Relaxed point defects in OTe3Cd4 (I-42m)

Each is one defect in a periodic cell, named by the atoms that it adds and removes. Nearby atoms may have rearranged, and its site needn't be the most stable one. Unless it was free, the lattice is the bulk crystal's, which may come from another functional.

One O vacancy (Cd24O5Te18, charge +2), relaxed in r2SCAN+rVV10:
47
Lattice="3.0914 -9.2742 -6.0004 3.0914 9.2742 -6.0004 9.2742 -3.0914 6.0004" pbc="T T T"
Te 6.255 -3.096 -9.027
Te 9.445 -0.075 -8.903
Te 6.087 3.197 -8.93
Cd 4.418 -4.272 -7.253
Cd 7.927 -1.728 -7.26
Cd 4.453 1.701 -7.231
Te 6.337 -6.081 -6.156
O 3.125 -3.011 -6.007
O 9.208 -3.041 -6.011
Te 6.254 0.033 -5.919
Te 12.313 0.098 -5.77
Te 6.219 6.054 -5.736
Cd 8.018 -4.338 -4.665
Cd 4.423 -1.765 -4.707
Cd 10.457 -1.83 -4.694
Cd 8.083 1.894 -4.7
Cd 4.249 4.197 -4.661
Cd 13.507 -4.999 -4.36
Cd 5.008 -7.382 -4.176
Te 9.296 -6.197 -3.025
Te 6.136 -3.141 -2.996
Te 12.297 -3.025 -2.975
Te 9.204 -0.018 -3.022
Te 3.138 0.087 -3.035
Te 12.273 3.017 -3.017
Te 6.185 3.06 -3.041
Te 9.214 6.09 -2.995
Cd 10.522 -10.454 -1.768
Cd 1.858 -1.863 -1.698
Cd 11.133 1.083 -1.356
Cd 11.058 -4.892 -1.297
Cd 7.41 -1.307 -1.34
Cd 5.006 1.23 -1.306
Cd 7.279 4.965 -1.334
Cd 7.544 -7.423 -1.22
Cd 4.879 -4.88 -1.209
Te 9.134 2.967 -0.338
Te 9.221 -3.101 -0.058
O 6.231 -6.139 -0.001
O 12.348 -0.133 -0.018
O 6.207 -0.035 0.006
Cd 10.986 -1.38 1.212
Cd 7.488 1.307 1.23
Cd 11.143 -7.344 1.281
Cd 7.501 -4.85 1.257
Cd 4.966 -1.3 1.271
Te 9.406 0.134 2.933

One Te vacancy (Cd24O6Te17, charge +2), relaxed in r2SCAN+rVV10:
47
Lattice="3.0914 -9.2742 -6.0004 3.0914 9.2742 -6.0004 9.2742 -3.0914 6.0004" pbc="T T T"
Te 6.12 -3.066 -8.889
Te 9.212 0.053 -8.897
Te 6.262 3.068 -8.911
Cd 8.406 -2.228 -7.622
Cd 3.993 2.229 -7.634
Cd 4.331 -4.473 -7.234
Te 12.32 -0.116 -6.073
Te 6.19 -6.243 -5.997
O 9.405 -3.248 -6.014
Cd 8.026 -4.452 -4.777
Cd 4.313 4.499 -4.753
Cd 4.361 -8.015 -4.717
Cd 14.278 -4.311 -4.684
Cd 10.623 -1.93 -4.708
Cd 3.961 -2.232 -4.36
Cd 8.398 2.254 -4.401
Te 6.255 -3.04 -3.116
Te 9.236 -0.027 -3.121
Te 3.127 0.061 -3.143
Te 6.113 3.043 -3.112
Te 9.248 -6.19 -2.974
Te 9.222 6.165 -3.028
Te 12.446 -3.143 -2.91
Cd 1.331 -1.237 -1.375
Cd 11.099 -11.168 -1.35
Cd 11.084 -4.989 -1.263
Cd 4.974 -4.767 -1.272
Cd 7.393 -1.193 -1.327
Cd 4.897 1.247 -1.307
Cd 10.895 1.442 -1.333
Cd 7.583 4.676 -1.304
Cd 7.478 -7.419 -1.222
Te 9.337 -2.973 -0.181
O 12.247 -6.354 0.028
O 6.31 -5.997 -0.004
Te 3.097 -3.024 -0.007
O 0.047 -0.01 -0.038
O 6.143 0.007 0.022
O 12.264 0.185 -0.049
Te 9.278 3.084 0.217
Cd 7.659 -4.675 1.231
Cd 11.063 -1.2 1.192
Cd 10.951 -7.691 1.29
Cd 4.851 -1.218 1.349
Cd 7.402 1.204 1.393
Te 9.29 -6.169 2.958
Te 9.287 -0.053 3.001

One Te vacancy (Cd24O6Te17, charge -2), relaxed in r2SCAN+rVV10:
47
Lattice="3.0914 -9.2742 -6.0004 3.0914 9.2742 -6.0004 9.2742 -3.0914 6.0004" pbc="T T T"
Te 6.23 -3.025 -8.996
Cd 4.459 -4.417 -7.306
Cd 8.098 -1.705 -7.287
Cd 5.063 2.25 -7.26
Te 12.157 0.014 -6.108
Te 6.303 -6.163 -5.969
O 3.151 -3.198 -5.992
O 9.329 -3.047 -5.966
O 9.215 3.001 -5.997
O 3.247 3.164 -6.04
Te 6.188 -0.191 -5.837
Cd 3.761 -7.33 -4.727
Cd 7.978 -4.262 -4.662
Cd 8.054 1.673 -4.673
Cd 4.462 4.499 -4.739
Cd 14.186 -4.227 -4.643
Cd 4.368 -2.031 -4.562
Cd 10.638 -1.852 -4.58
Te 5.801 -8.987 -3.17
Te 9.392 -6.104 -3.002
Te 3.069 -0.028 -3.02
Te 6.24 3.1 -3.031
Te 5.997 -3.482 -2.773
Te 12.621 -2.809 -2.781
Te 9.202 -0.116 -2.829
Cd 7.367 -7.395 -1.455
Cd 10.933 -11.029 -1.397
Cd 11.201 1.271 -1.36
Cd 4.3 -5.503 -1.3
Cd 1.095 -1.202 -1.314
Cd 4.911 1.28 -1.335
Cd 7.488 4.942 -1.289
Cd 11.268 -4.865 -1.235
Cd 7.304 -1.501 -1.199
O 12.229 -12.238 -0.061
Te 3.039 -2.945 -0.13
O 6.156 0.001 0.015
Te 9.372 3.16 -0.024
Te 9.325 -3.145 0.069
Cd 11.262 -1.251 1.178
Cd 7.497 1.305 1.238
Cd 11.488 -8.086 1.258
Cd 7.479 -5.067 1.268
Cd 4.659 -1.105 1.291
Te 9.513 -6.367 2.827
Te 6.095 -3.07 2.818
Te 9.341 -0.021 2.919

One Te vacancy (Cd24O6Te17, charge -1, atomic moments summing to 0.6 μB), relaxed in r2SCAN+rVV10:
47
Lattice="3.0914 -9.2742 -6.0004 3.0914 9.2742 -6.0004 9.2742 -3.0914 6.0004" pbc="T T T"
Te 6.232 -3.002 -8.993
Cd 4.421 -4.377 -7.355
Cd 5.002 2.212 -7.37
Cd 8.077 -1.701 -7.258
Te 12.267 -0.009 -6.082
O 3.278 3.142 -6.084
Te 6.211 -6.154 -5.983
O 3.128 -3.224 -5.961
O 9.314 -3.041 -5.955
O 9.181 3.01 -6.033
Te 6.172 -0.091 -5.872
Cd 7.972 -4.286 -4.672
Cd 14.181 -4.23 -4.658
Cd 4.421 4.467 -4.708
Cd 3.858 -7.399 -4.637
Cd 4.358 -1.98 -4.593
Cd 10.637 -1.839 -4.592
Cd 8.038 1.726 -4.641
Te 5.879 -9.021 -3.133
Te 9.384 -6.113 -3.018
Te 3.056 -0.022 -3.019
Te 6.196 3.099 -2.981
Te 9.207 -0.103 -2.859
Te 6.007 -3.429 -2.821
Te 12.58 -2.847 -2.795
Cd 11.011 -11.065 -1.419
Cd 7.417 -7.393 -1.416
Cd 4.349 -5.439 -1.385
Cd 11.19 1.271 -1.361
Cd 1.131 -1.209 -1.288
Cd 4.88 1.256 -1.305
Cd 7.481 4.938 -1.269
Cd 11.226 -4.886 -1.216
Cd 7.323 -1.481 -1.21
Te 3.042 -3.022 -0.112
O 12.294 -12.21 -0.009
O 6.146 -0.014 0.018
Te 9.373 3.154 -0.021
Te 9.311 -3.144 0.064
Cd 11.274 -1.26 1.144
Cd 7.497 1.289 1.233
Cd 11.437 -8.003 1.324
Cd 7.448 -5.052 1.25
Cd 4.695 -1.161 1.298
Te 9.482 -6.338 2.844
Te 6.107 -3.091 2.855
Te 9.361 -0.028 2.889

One Cd vacancy (Cd23O6Te18, charge -2), loosely relaxed in r2SCAN+rVV10:
47
Lattice="3.0914 -9.2742 -6.0004 3.0914 9.2742 -6.0004 9.2742 -3.0914 6.0004" pbc="T T T"
Te 6.186 -3.095 -8.928
Cd 8.164 -1.734 -7.399
Cd 4.451 1.972 -7.353
Cd 4.499 -4.472 -7.142
O 9.369 -3.041 -6.039
Te 6.184 -0.016 -6.042
O 3.093 3.133 -6.005
O 3.163 -3.113 -5.938
Te 6.186 -6.183 -5.694
Cd 8.053 -4.302 -4.793
Cd 4.428 -1.796 -4.655
Cd 10.625 -1.796 -4.689
Cd 7.97 1.801 -4.749
Cd 4.37 4.416 -4.692
Cd 14.222 -4.336 -4.649
Te 5.957 -9.12 -3.188
Te 3.228 -6.428 -3.185
Te 6.238 -3.099 -2.951
Te 3.093 0.021 -2.967
Te 9.242 -0.005 -2.996
Te 6.163 3.058 -2.989
Te 9.264 -6.121 -2.941
Te 12.386 -3.083 -2.928
Cd 7.385 -7.566 -1.376
Cd 4.802 -4.996 -1.391
Cd 11.084 -11.126 -1.302
Cd 1.239 -1.301 -1.302
Cd 11.073 1.315 -1.308
Cd 7.51 4.9 -1.339
Cd 11.151 -4.957 -1.232
Cd 7.402 -1.227 -1.233
Cd 4.785 1.391 -1.151
O 12.152 5.959 -0.192
Te 9.286 -9.264 -0.03
O 6.157 -6.209 -0.05
Te 3.091 -3.109 -0.032
Te 9.293 -3.065 -0.009
Te 9.252 3.081 0.045
O 6.14 0.049 0.05
Cd 7.448 -4.928 1.217
Cd 11.109 -1.26 1.292
Cd 11.218 -7.57 1.368
Cd 4.775 -1.176 1.357
Cd 7.431 1.294 1.37
Te 9.289 -6.227 2.906
Te 6.161 -3.073 2.896
Te 9.311 0.015 3.043

One Cd vacancy (Cd23O6Te18, charge -1, atomic moments summing to 0.6 μB), loosely relaxed in r2SCAN+rVV10:
47
Lattice="3.0914 -9.2742 -6.0004 3.0914 9.2742 -6.0004 9.2742 -3.0914 6.0004" pbc="T T T"
Te 6.181 -3.088 -8.94
Cd 8.046 -1.694 -7.345
Cd 4.429 1.902 -7.305
Cd 4.518 -4.483 -7.15
O 9.341 -2.994 -6.062
Te 6.171 -0.004 -5.959
O 3.101 3.129 -6.005
O 3.162 -3.165 -5.93
Te 6.224 -6.208 -5.721
Cd 8.062 -4.295 -4.807
Cd 14.198 -4.354 -4.676
Cd 10.604 -1.803 -4.67
Cd 7.998 1.828 -4.711
Cd 4.366 4.412 -4.687
Cd 4.395 -1.839 -4.621
Te 5.941 -9.025 -3.155
Te 3.284 -6.487 -3.109
Te 9.297 -6.108 -2.958
Te 6.253 -3.107 -2.955
Te 3.095 0.021 -2.971
Te 9.248 -0.003 -2.986
Te 6.165 3.085 -2.996
Te 12.386 -3.093 -2.937
Cd 4.862 -4.968 -1.356
Cd 11.097 -11.14 -1.342
Cd 7.442 -7.474 -1.341
Cd 1.223 -1.295 -1.34
Cd 11.065 1.31 -1.29
Cd 7.488 4.918 -1.329
Cd 11.172 -4.966 -1.219
Cd 7.414 -1.233 -1.232
Cd 4.82 1.385 -1.196
O 12.142 5.95 -0.206
Te 9.266 -9.303 -0.065
Te 3.068 -3.117 -0.072
O 6.187 -6.183 -0.012
Te 9.311 -3.066 -0.011
O 6.137 0.044 0.042
Te 9.238 3.086 0.029
Cd 11.203 -7.658 1.295
Cd 7.478 -4.887 1.251
Cd 11.112 -1.256 1.298
Cd 4.713 -1.169 1.256
Cd 7.436 1.283 1.364
Te 9.324 -6.282 2.896
Te 6.1 -3.014 2.88
Te 9.32 0.022 3.042

One interstitial O atom (Cd24O7Te18, charge -2), relaxed in r2SCAN+rVV10:
49
Lattice="3.0914 -9.2742 -6.0004 3.0914 9.2742 -6.0004 9.2742 -3.0914 6.0004" pbc="T T T"
Te 6.144 -3.09 -8.987
Te 9.298 -0.025 -8.979
Cd 7.933 -1.78 -7.267
Cd 4.263 1.921 -7.323
Cd 4.504 -4.367 -7.077
Te 6.023 0 -6.099
O 3.158 -9.265 -5.963
O 9.236 -3.079 -6.043
Te 6.177 6.189 -5.986
Te 6.352 -6.183 -5.924
O 3.151 -3.102 -5.876
Cd 7.86 1.843 -4.943
Cd 10.583 -1.839 -4.789
Cd 4.45 -7.961 -4.727
Cd 4.298 4.361 -4.725
Cd 8.103 -4.355 -4.607
Cd 14.205 -4.271 -4.646
Cd 4.362 -1.772 -4.564
Te 9.185 0.037 -3.358
Te 9.409 -6.337 -3.134
Te 2.978 0.107 -3.057
Te 6.176 3.087 -3.064
Te 3.116 -6.178 -3.01
Te 12.308 -3.057 -2.959
Te 6.305 -2.982 -2.935
Te 12.278 2.936 -2.814
Cd 7.534 -7.41 -1.353
Cd 4.942 -4.814 -1.353
Cd 4.939 1.199 -1.36
Cd 7.408 4.974 -1.394
Cd 11.161 -5.079 -1.327
Cd 1.268 -1.295 -1.332
Cd 11.059 -11.14 -1.229
Cd 7.785 -1.203 -1.18
Cd 10.7 1.144 -1.183
O 6.174 -6.173 -0.094
O 6.186 -0.011 -0.051
Te 9.294 -9.25 0.011
Te 9.301 -3.46 -0.005
O 9.252 -0.049 -0.004
O 12.319 0.025 0.01
Te 9.258 3.398 0.004
Cd 4.934 -1.235 1.226
Cd 10.762 -1.186 1.166
Cd 7.786 1.115 1.168
Cd 11.035 -7.4 1.372
Cd 7.454 -5.067 1.362
Te 6.204 -3.063 2.921
Te 9.353 0.025 3.33

One interstitial Te atom (Cd24O6Te19, charge -2), relaxed in r2SCAN+rVV10:
49
Lattice="3.0914 -9.2742 -6.0004 3.0914 9.2742 -6.0004 9.2742 -3.0914 6.0004" pbc="T T T"
Te 9.195 0.042 -8.946
Te 6.282 -2.894 -8.694
Cd 4.98 1.255 -7.795
Cd 4.331 -4.343 -7.375
Cd 10.216 -3.979 -7.278
Cd 7.869 -1.519 -6.968
O 3.709 2.475 -6.591
Te 6.242 -6.227 -6.113
O 15.365 -3.215 -5.897
O 9.071 -2.913 -5.769
Te 12.063 0.028 -5.845
Te 6.145 6.29 -5.825
Te 6.207 0.149 -5.583
Cd 4.507 3.991 -5.122
Cd 4.417 -8.039 -4.854
Cd 14.081 -4.72 -4.779
Cd 7.906 -4.444 -4.67
Cd 4.295 -1.873 -4.624
Cd 8.058 2.081 -4.555
Cd 10.357 -1.758 -4.418
Te 3.245 -6.065 -3.213
Te 12.305 -3.243 -3.119
Te 9.24 -6.202 -2.958
Te 6.114 3.293 -3.003
Te 9.151 6.272 -2.991
Te 6.221 -3.026 -2.928
Te 3.062 -0.007 -2.921
Te 9.206 0.193 -2.846
Cd 11.657 0.787 -1.663
Cd 5.041 1.302 -1.364
Cd 7.346 -7.36 -1.291
Cd 11.031 -4.888 -1.264
Cd 4.787 -4.734 -1.238
Cd 1.199 -1.325 -1.239
Cd 7.525 -1.24 -1.166
Cd 10.819 -11.176 -0.957
Te 8.852 3.393 -0.319
O 12.329 -6.15 0.01
O 6.13 -6.026 -0.001
O 6.262 0.108 0.047
Te 9.286 -3.066 0.098
Cd 11.525 -1.474 0.95
Te 11.031 1.226 0.999
Cd 10.975 -7.478 1.145
Cd 7.4 -4.8 1.345
Cd 7.683 1.354 1.339
Cd 4.961 -1.055 1.367
Te 9.249 -6.168 2.945
Te 9.05 -0.166 3.378

O in place of one Cd atom (Cd23O7Te18, charge +2), loosely relaxed in r2SCAN+rVV10:
48
Lattice="3.0914 -9.2742 -6.0004 3.0914 9.2742 -6.0004 9.2742 -3.0914 6.0004" pbc="T T T"
O 6.939 1.439 -9.671
Te 6.316 -3.064 -8.933
Cd 4.182 -4.152 -7.522
Cd 4.35 1.816 -7.271
Cd 7.82 -1.959 -6.9
Te 6.03 6.148 -6.114
O 3.13 3.104 -5.971
O 9.244 3.144 -5.953
Te 6.283 -6.257 -5.921
O 9.354 -3.097 -5.902
Te 6.248 0.101 -5.947
Cd 4.374 -1.873 -4.714
Cd 8.178 -4.431 -4.583
Cd 14.298 -4.275 -4.631
Cd 10.627 -1.769 -4.63
Cd 8.054 1.872 -4.593
Cd 4.408 4.314 -4.644
Te 5.793 -8.062 -3.865
Te 12.441 2.914 -3.088
Te 9.423 -6.298 -2.981
Te 3.056 -6.102 -3.021
Te 6.236 -3.138 -3.035
Te 12.415 -3.095 -2.957
Te 3.128 -0.061 -3.01
Te 9.313 0.018 -2.951
Te 9.122 6.214 -3.028
Te 6.195 3.099 -2.904
Cd 7.388 -7.263 -1.352
Cd 1.156 -1.256 -1.441
Cd 11.048 -11.156 -1.325
Cd 7.549 -1.347 -1.32
Cd 4.99 1.145 -1.344
Cd 4.929 -4.83 -1.233
Cd 11.018 -4.77 -1.212
Cd 11.087 1.309 -1.216
Cd 7.523 4.85 -1.168
Te 9.061 -9.328 -0.261
O 12.162 5.974 -0.224
O 12.324 -6.163 -0.028
O 6.22 -0.093 -0.001
Te 9.242 -3.083 0.147
Te 9.338 3.084 0.137
Cd 10.934 -7.584 0.958
Cd 4.929 -1.541 0.971
Cd 11.184 -1.293 1.315
Cd 7.578 1.134 1.254
Cd 7.456 -4.936 1.424
Te 9.361 -0.083 3.055

O in place of one Cd atom (Cd23O7Te18, charge -2), loosely relaxed in r2SCAN+rVV10:
48
Lattice="3.0914 -9.2742 -6.0004 3.0914 9.2742 -6.0004 9.2742 -3.0914 6.0004" pbc="T T T"
Cd 5.896 -0.413 -10.186
Te 6.188 -3.001 -8.999
Te 6.032 3.155 -9.013
Cd 8.259 -1.884 -7.409
Cd 4.188 1.862 -7.252
Cd 4.524 -4.427 -7.212
Te 6.229 0.01 -6.159
O 3.157 -3.064 -6.028
O 9.453 -3.089 -6.004
O 9.293 2.982 -6.02
Te 6.126 -6.175 -5.694
Cd 8.083 -4.355 -4.832
Cd 4.461 -1.753 -4.77
Cd 7.923 1.776 -4.719
Cd 4.354 4.43 -4.687
Cd 10.658 -1.803 -4.634
O 3.181 -7.546 -4.257
Te 5.933 -9.155 -3.201
Te 12.276 2.952 -3.112
Te 12.485 -3.159 -3.024
Te 6.243 -3.084 -3.041
Te 3.116 -0.001 -3.026
Te 9.239 -0.015 -2.974
Te 6.161 3.091 -2.956
Te 9.225 -6.168 -2.942
Cd 7.408 -7.647 -1.361
Cd 5.057 -5.071 -1.443
Cd 1.292 -1.448 -1.433
Cd 11.215 -11.209 -1.251
Cd 11.124 -4.899 -1.318
Cd 7.377 -1.248 -1.249
Cd 4.745 1.396 -1.165
Cd 10.918 1.382 -1.16
Cd 7.663 4.795 -1.237
O 12.181 5.73 -0.314
Te 3.133 -3.264 -0.156
Te 9.303 -9.345 -0.079
Te 9.265 -3.082 -0.01
O 6.072 0.003 0.021
O 12.268 0.059 0.07
Te 9.306 3.129 0.32
Cd 11.051 -7.432 1.124
Cd 7.406 -4.914 1.258
Cd 4.717 -1.268 1.293
Cd 7.393 1.284 1.274
Cd 11.011 -1.247 1.364
Te 6.158 -3.044 2.927
Te 9.233 0.038 3.078

O in place of one Cd atom (Cd23O7Te18, charge +1, atomic moments summing to 0.6 μB), relaxed in r2SCAN+rVV10:
48
Lattice="3.0914 -9.2742 -6.0004 3.0914 9.2742 -6.0004 9.2742 -3.0914 6.0004" pbc="T T T"
O 6.898 1.376 -9.692
Te 6.289 -3.099 -8.889
Cd 4.292 -4.317 -7.341
Cd 4.376 1.875 -7.286
Cd 7.876 -1.926 -6.943
Te 12.151 -0.077 -6.26
Te 6.258 0.094 -5.96
O 3.124 3.136 -5.974
O 9.35 -3.128 -5.909
Te 6.21 -6.375 -5.802
Cd 4.394 -1.868 -4.694
Cd 4.428 4.364 -4.674
Cd 8.16 -4.495 -4.617
Cd 14.398 -4.211 -4.573
Cd 10.618 -1.808 -4.615
Cd 8.08 1.85 -4.615
Te 5.815 -8.403 -3.789
Te 3.095 -6.141 -3.081
Te 6.261 -3.138 -3.042
Te 3.141 -0.032 -3.025
Te 9.406 -6.285 -2.93
Te 12.44 -3.097 -2.936
Te 9.292 -0.004 -2.932
Te 6.228 3.118 -2.934
Cd 1.194 -1.297 -1.459
Cd 11.025 -11.2 -1.364
Cd 7.314 -7.385 -1.433
Cd 4.908 -4.842 -1.267
Cd 7.49 -1.33 -1.274
Cd 4.981 1.226 -1.343
Cd 11.072 -4.8 -1.194
Cd 11.088 1.343 -1.238
Cd 7.576 4.888 -1.208
O 12.163 5.941 -0.276
Te 2.99 -3.094 -0.11
O 6.152 -6.159 -0.008
O 12.355 -6.193 0.006
O 6.222 -0.016 -0.005
Te 9.267 -3.068 0.117
Te 9.374 3.143 0.148
Cd 10.934 -7.604 0.985
Cd 4.717 -1.186 1.122
Cd 7.404 -4.885 1.348
Cd 11.164 -1.258 1.315
Cd 7.573 1.214 1.254
Te 9.297 -6.313 2.857
Te 5.99 -2.97 2.877
Te 9.329 -0.066 3.06

O in place of one Cd atom (Cd23O7Te18, charge -1, atomic moments summing to 0.6 μB), loosely relaxed in r2SCAN+rVV10:
48
Lattice="3.0914 -9.2742 -6.0004 3.0914 9.2742 -6.0004 9.2742 -3.0914 6.0004" pbc="T T T"
Cd 5.841 -0.42 -10.182
Te 6.199 -3.029 -8.961
Te 6.036 3.147 -9.033
Cd 8.201 -1.798 -7.374
Cd 4.199 1.869 -7.257
Cd 4.452 -4.415 -7.206
Te 6.236 0.038 -6.115
O 3.137 -3.067 -6.011
O 9.419 -3.059 -6.025
O 9.296 2.993 -6.018
Te 6.178 -6.237 -5.782
Cd 8.103 -4.36 -4.812
Cd 4.455 -1.767 -4.757
Cd 7.961 1.798 -4.684
Cd 4.35 4.433 -4.706
Cd 10.654 -1.813 -4.638
O 3.202 -7.566 -4.27
Te 5.924 -9.034 -3.297
Te 6.241 -3.111 -3.052
Te 12.255 2.958 -3.106
Te 9.25 -6.189 -2.953
Te 12.476 -3.161 -3.009
Te 3.122 -0.018 -3.015
Te 9.244 -0.028 -2.973
Te 6.162 3.127 -2.951
Cd 7.417 -7.616 -1.359
Cd 5.039 -5.065 -1.428
Cd 1.271 -1.452 -1.437
Cd 11.11 -4.893 -1.303
Cd 7.403 -1.286 -1.261
Cd 11.21 -11.208 -1.216
Cd 4.84 1.322 -1.229
Cd 10.922 1.364 -1.165
Cd 7.664 4.824 -1.221
O 12.149 5.696 -0.303
Te 3.129 -3.254 -0.156
Te 9.278 -9.35 -0.091
Te 9.274 -3.087 0.009
O 6.111 -0.028 0.019
O 12.276 0.054 0.072
Te 9.319 3.132 0.312
Cd 11.014 -7.432 1.136
Cd 7.393 -4.895 1.268
Cd 4.714 -1.256 1.279
Cd 7.429 1.265 1.266
Cd 11.029 -1.259 1.368
Te 6.146 -3.011 2.932
Te 9.25 0.007 3.095

Cd in place of one O atom (Cd25O5Te18, charge +2), loosely relaxed in r2SCAN+rVV10:
48
Lattice="3.0914 -9.2742 -6.0004 3.0914 9.2742 -6.0004 9.2742 -3.0914 6.0004" pbc="T T T"
Te 6.186 -3.033 -9.025
Te 9.396 -0.081 -8.889
Te 6.068 3.175 -8.883
Cd 4.347 -4.285 -7.361
Cd 7.988 -1.874 -7.254
Cd 4.303 1.762 -7.198
Te 6.258 -6.093 -6.175
Te 6.266 0.045 -6.053
O 9.285 -3.106 -5.969
O 3.137 -3.022 -6.028
Te 12.286 0.109 -5.7
Te 6.224 6.012 -5.737
Cd 4.475 -1.74 -4.79
Cd 7.983 -4.381 -4.702
Cd 8.021 1.839 -4.721
Cd 14.34 -4.148 -4.63
Cd 10.449 -1.886 -4.569
Cd 4.209 4.21 -4.552
Cd 4.907 -7.457 -4.245
Te 3.124 0.028 -3.081
Te 12.267 2.954 -3.062
Te 9.156 6.136 -3.053
Te 9.237 -6.221 -3.023
Te 6.126 -3.143 -3.031
Te 12.381 -3.089 -2.976
Te 9.214 0.025 -2.974
Te 6.22 3.081 -2.99
Cd 1.823 -1.806 -1.577
Cd 10.653 -10.633 -1.428
Cd 11.093 -4.951 -1.37
Cd 7.381 -1.296 -1.378
Cd 4.949 1.253 -1.353
Cd 11.41 5.176 -1.335
Cd 7.526 -7.464 -1.206
Cd 4.898 -4.887 -1.23
Cd 10.969 1.223 -1.17
Cd 7.445 4.822 -1.184
Te 9.23 -3.119 -0.144
O 6.2 -6.174 0.001
O 6.169 -0.019 -0.04
O 12.276 -0.065 0.057
Te 9.301 3.124 0.159
Cd 7.49 -4.836 1.17
Cd 10.93 -1.393 1.237
Cd 4.862 -1.214 1.204
Cd 11.249 -7.41 1.252
Cd 7.415 1.251 1.266
Te 9.278 0.031 2.97

Cd in place of one O atom (Cd25O5Te18, charge +4), loosely relaxed in r2SCAN+rVV10:
48
Lattice="3.0914 -9.2742 -6.0004 3.0914 9.2742 -6.0004 9.2742 -3.0914 6.0004" pbc="T T T"
Te 6.411 -3.011 -9.027
Te 6.112 3.142 -8.9
Cd 4.538 -4.193 -7.332
Cd 7.969 -1.618 -7.189
Cd 4.491 1.738 -7.102
Te 6.312 -6.073 -6.155
O 3.212 -2.982 -6.05
O 9.232 -2.973 -5.967
O 3.077 2.957 -5.903
Te 6.287 0.089 -5.816
Te 12.32 0.149 -5.713
Te 6.265 5.905 -5.745
Cd 7.958 -4.28 -4.721
Cd 4.4 -1.702 -4.681
Cd 8.146 1.949 -4.707
Cd 10.418 -1.776 -4.601
Cd 4.244 4.142 -4.519
Cd 5.064 -7.405 -4.148
Cd 13.631 -4.814 -4.146
Te 9.336 -6.064 -3.058
Te 12.346 2.787 -3.138
Te 9.106 6.223 -3.066
Te 6.123 -3.101 -3.017
Te 3.053 0.059 -2.958
Te 9.172 0.058 -2.951
Te 6.273 3.078 -2.982
Te 12.298 -2.877 -2.891
Te 6.461 -9.308 -2.84
Cd 1.947 -2.068 -1.75
Cd 10.508 -10.351 -1.748
Cd 10.775 4.514 -1.671
Cd 4.971 1.288 -1.354
Cd 4.967 -4.916 -1.286
Cd 11.135 -4.868 -1.298
Cd 7.37 -1.295 -1.343
Cd 7.671 -7.326 -1.235
Cd 11.085 0.997 -1.234
Cd 7.247 4.973 -1.248
Te 9.243 -3.068 -0.111
O 6.297 -6.117 -0.007
O 6.147 -0.018 -0.028
Te 9.151 3.004 -0.025
Cd 4.646 -1.169 1.002
Cd 11.449 -7.569 1.086
Cd 7.558 -4.779 1.155
Cd 10.956 -1.411 1.272
Cd 7.244 1.14 1.439
Te 9.405 0.188 2.935

Cd in place of one O atom (Cd25O5Te18, charge +3, atomic moments summing to 0.5 μB), loosely relaxed in r2SCAN+rVV10:
48
Lattice="3.0914 -9.2742 -6.0004 3.0914 9.2742 -6.0004 9.2742 -3.0914 6.0004" pbc="T T T"
Te 6.275 -3.072 -9.007
Te 9.457 -0.064 -8.865
Te 6.099 3.158 -8.891
Cd 4.405 -4.256 -7.317
Cd 7.938 -1.732 -7.228
Cd 4.411 1.728 -7.18
Te 6.301 -6.066 -6.166
O 3.158 -2.997 -6.017
O 9.236 -3.037 -5.994
Te 6.243 0.048 -5.921
Te 12.336 0.097 -5.738
Te 6.247 6.007 -5.747
Cd 7.97 -4.305 -4.692
Cd 4.417 -1.739 -4.686
Cd 8.089 1.884 -4.734
Cd 10.447 -1.829 -4.641
Cd 4.251 4.195 -4.587
Cd 13.9 -4.589 -4.462
Cd 5.013 -7.402 -4.187
Te 12.297 2.891 -3.083
Te 9.124 6.136 -3.082
Te 9.288 -6.126 -3.031
Te 6.133 -3.112 -2.986
Te 12.318 -2.998 -2.957
Te 9.184 0.009 -3.003
Te 3.083 0.053 -2.989
Te 6.223 3.042 -3.024
Cd 10.635 -10.584 -1.591
Cd 1.763 -1.822 -1.561
Cd 11.105 -4.899 -1.315
Cd 7.411 -1.3 -1.325
Cd 11.051 1.064 -1.273
Cd 4.964 1.262 -1.331
Cd 7.275 4.911 -1.283
Cd 11.186 4.982 -1.344
Cd 7.609 -7.426 -1.225
Cd 4.922 -4.899 -1.245
Te 9.258 -3.091 -0.069
Te 9.212 3.048 -0.117
O 6.256 -6.158 -0.02
O 12.334 -0.102 0.042
O 6.201 0.008 -0.02
Cd 4.826 -1.186 1.144
Cd 11.308 -7.446 1.225
Cd 7.525 -4.846 1.183
Cd 10.987 -1.372 1.268
Cd 7.382 1.26 1.344
Te 9.345 0.106 2.955

Cd in place of one Te atom (Cd25O6Te17, charge +2), relaxed in r2SCAN+rVV10:
48
Lattice="3.0914 -9.2742 -6.0004 3.0914 9.2742 -6.0004 9.2742 -3.0914 6.0004" pbc="T T T"
Te 6.106 -3.136 -8.962
Te 9.188 0.039 -8.866
Te 6.255 3.025 -8.873
Cd 8.318 -2.212 -7.586
Cd 4.016 2.123 -7.585
Cd 4.316 -4.496 -7.212
Cd 5.552 -0.641 -6.852
Te 6.184 -6.237 -5.969
O 9.356 -3.247 -6.019
Te 12.365 -0.067 -6.013
Cd 10.554 -1.854 -4.782
Cd 4.363 4.434 -4.818
Cd 4.352 -8.028 -4.717
Cd 8.007 -4.429 -4.72
Cd 14.228 -4.354 -4.748
Cd 4.22 -1.956 -4.65
Cd 8.385 2.253 -4.397
Te 6.209 -3.054 -3.086
Te 3.116 0.042 -3.104
Te 9.205 -0.026 -3.108
Te 6.107 3.031 -3.094
Te 9.228 -6.214 -2.973
Te 12.358 -3.156 -3
Te 9.222 6.162 -3.009
Cd 1.322 -1.247 -1.373
Cd 11.08 -11.151 -1.325
Cd 11.057 -5.017 -1.256
Cd 4.955 -4.78 -1.255
Cd 7.374 -1.217 -1.318
Cd 4.878 1.242 -1.287
Cd 10.916 1.394 -1.336
Cd 7.547 4.699 -1.307
Cd 7.482 -7.439 -1.19
Te 9.349 -2.976 -0.17
O 12.263 0.125 -0.051
O 12.278 -6.324 0.038
O 6.307 -6.002 0.007
Te 3.095 -3.02 0.001
O 0.031 -0.019 -0.032
O 6.126 -0.009 0.036
Te 9.248 3.053 0.16
Cd 7.656 -4.674 1.235
Cd 11.07 -1.226 1.244
Cd 11.035 -7.614 1.367
Cd 4.842 -1.228 1.378
Cd 7.393 1.196 1.388
Te 9.269 -6.17 2.975
Te 9.273 -0.056 3.007
